Relaxed structures: P63mc BeO(11-20) on Pm-3m RbCaF3(100)

1 cell of BeO(11-20) on 1 of RbCaF3(100), with [1-100] along [010]; the film is strained by +1.6% and −4.7% in the plane and +1.3% along its normal. The learned potential PET-MAD placed the film on the substrate, for up to three pairs of terminations. DFT then relaxed up to 6 Å on each side of the interface, with the rest of the substrate held and the rest of the film rigid, and the same atoms of each slab alone.

The interface (24 Be, 5 Ca, 15 F, 24 O and 5 Rb atoms), relaxed in r2SCAN+rVV10:
73
Lattice="4.4376 0 0 0 4.4376 0 0 0 50.4" pbc="T T F"
F 2.217 2.223 6.701
Rb 4.436 4.436 6.92
F 2.213 0 8.941
Ca 2.214 2.217 8.904
F 4.434 2.214 8.937
F 2.22 2.222 11.136
Rb 4.432 4.434 11.167
F 2.219 0 13.352
F 0 2.219 13.352
Ca 2.219 2.219 13.352
Rb 0 0 15.57
F 2.219 2.219 15.57
F 2.219 0 17.789
F 0 2.219 17.789
Ca 2.219 2.219 17.789
Rb 0 0 20.008
F 2.219 2.219 20.008
F 2.219 0 22.227
F 0 2.219 22.227
Ca 2.219 2.219 22.227
Rb 0.013 0.035 24.409
F 2.2 2.202 24.442
F 4.425 2.23 26.299
Ca 2.228 2.276 26.661
F 2.098 0.029 27.197
Be 1.49 0.323 28.742
O 1.567 1.931 28.802
O 0.06 4.123 28.796
Be 0.224 2.636 29.023
Be 3.777 0.27 30.083
O 3.802 1.94 30.135
Be 2.31 2.507 30.122
O 2.271 4.163 30.096
Be 1.56 0.281 31.471
O 1.584 1.948 31.492
Be 0.077 2.504 31.519
O 0.05 4.162 31.491
Be 3.778 0.28 32.845
O 2.27 4.164 32.844
O 3.798 1.943 32.855
Be 2.291 2.503 32.851
Be 1.561 0.283 34.209
O 1.58 1.944 34.21
Be 0.074 2.501 34.21
O 0.051 4.163 34.209
Be 3.78 0.283 35.571
O 3.798 1.944 35.572
Be 2.293 2.501 35.572
O 2.27 4.163 35.571
Be 1.561 0.283 36.933
O 1.58 1.944 36.934
Be 0.074 2.501 36.933
O 0.051 4.163 36.933
Be 3.78 0.283 38.295
O 3.798 1.944 38.296
Be 2.293 2.501 38.295
O 2.27 4.163 38.295
Be 1.561 0.283 39.657
O 1.58 1.944 39.657
Be 0.074 2.501 39.657
O 0.051 4.163 39.657
Be 3.773 0.286 40.996
O 3.803 1.945 41.014
Be 2.296 2.506 40.997
O 2.265 4.164 41.014
Be 1.544 0.28 42.408
O 1.582 1.942 42.375
Be 0.087 2.498 42.408
O 0.049 4.162 42.376
Be 3.625 0.405 43.529
Be 2.442 2.624 43.527
O 3.78 1.913 43.711
O 2.285 4.13 43.711

The strained slab of P63mc BeO(11-20) alone (24 Be and 24 O atoms), relaxed in r2SCAN+rVV10:
48
Lattice="4.4376 0 0 0 4.4376 0 0 0 28" pbc="T T F"
O 1.56 1.914 6.53
O 0.069 4.133 6.529
Be 1.409 0.407 6.705
Be 0.221 2.626 6.705
Be 3.764 0.281 7.829
Be 2.303 2.5 7.829
O 3.8 1.949 7.867
O 2.267 4.168 7.866
Be 1.556 0.288 9.249
O 1.583 1.951 9.235
Be 0.073 2.507 9.249
O 0.047 4.169 9.235
Be 3.777 0.286 10.592
O 3.797 1.948 10.597
Be 2.29 2.505 10.592
O 2.27 4.167 10.597
Be 1.56 0.286 11.954
O 1.578 1.948 11.955
Be 0.073 2.505 11.954
O 0.05 4.166 11.954
Be 3.778 0.286 13.316
O 3.797 1.948 13.316
Be 2.292 2.505 13.316
O 2.269 4.166 13.316
Be 1.56 0.286 14.678
O 1.578 1.948 14.678
Be 0.073 2.505 14.678
O 0.05 4.166 14.678
Be 3.778 0.286 16.04
O 3.797 1.948 16.04
Be 2.292 2.505 16.04
O 2.269 4.166 16.04
Be 1.56 0.286 17.401
O 1.578 1.948 17.402
Be 0.073 2.505 17.402
O 0.05 4.166 17.401
Be 3.772 0.29 18.741
Be 2.295 2.509 18.741
O 3.802 1.948 18.759
O 2.264 4.168 18.758
O 1.581 1.946 20.12
O 0.047 4.165 20.12
Be 1.542 0.284 20.153
Be 0.086 2.502 20.153
Be 3.624 0.409 21.273
Be 2.441 2.627 21.271
O 3.779 1.916 21.456
O 2.284 4.134 21.456

The interface (24 Be, 5 Ca, 15 F, 24 O and 5 Rb atoms), relaxed in r2SCAN+rVV10:
73
Lattice="4.4376 0 0 0 4.4376 0 0 0 50.4" pbc="T T F"
F 2.211 4.437 6.947
Ca 2.216 2.218 6.957
F 4.434 2.216 6.952
Rb 4.434 0 9.095
F 2.22 2.219 9.116
F 2.219 0 11.338
F 0 2.219 11.338
Ca 2.219 2.219 11.338
Rb 0 0 13.556
F 2.219 2.219 13.556
F 2.219 0 15.775
F 0 2.219 15.775
Ca 2.219 2.219 15.775
Rb 0 0 17.994
F 2.219 2.219 17.994
F 2.219 0 20.213
F 0 2.219 20.213
Ca 2.219 2.219 20.213
F 2.226 2.212 22.432
Rb 4.429 4.428 22.375
F 4.422 2.187 24.524
Ca 2.197 2.199 24.647
F 2.145 4.419 24.57
Rb 4.263 4.392 26.483
F 2.589 2.268 26.894
Be 2.115 2.65 28.425
O 0.666 2.012 28.537
O 2.192 4.245 28.528
Be 0.932 0.56 28.892
Be 2.951 0.377 29.843
O 2.888 2.039 29.831
Be 4.391 2.592 29.833
O 0.001 4.259 29.901
O 0.675 2.037 31.239
Be 2.188 2.594 31.209
O 2.216 4.263 31.237
Be 0.707 0.378 31.287
Be 2.918 0.379 32.597
O 2.897 2.039 32.591
Be 4.405 2.591 32.596
O 4.426 4.254 32.612
Be 0.702 0.376 33.96
O 0.679 2.037 33.96
Be 2.189 2.595 33.96
O 2.208 4.257 33.961
Be 2.921 0.376 35.322
O 2.898 2.037 35.322
Be 4.408 2.595 35.322
O 4.427 4.257 35.322
Be 0.702 0.376 36.684
O 0.679 2.037 36.684
Be 2.189 2.595 36.684
O 2.208 4.257 36.684
Be 2.921 0.376 38.046
O 2.898 2.037 38.045
Be 4.408 2.595 38.046
O 4.427 4.257 38.046
Be 0.702 0.376 39.408
O 0.679 2.037 39.407
Be 2.189 2.595 39.407
O 2.208 4.257 39.408
Be 2.925 0.38 40.747
Be 4.401 2.599 40.747
O 2.894 2.038 40.764
O 4.432 4.257 40.765
O 0.677 2.036 42.126
O 2.211 4.255 42.126
Be 0.716 0.373 42.159
Be 2.172 2.592 42.159
Be 3.07 0.498 43.277
Be 4.253 2.717 43.279
O 2.914 2.005 43.462
O 4.409 4.225 43.462
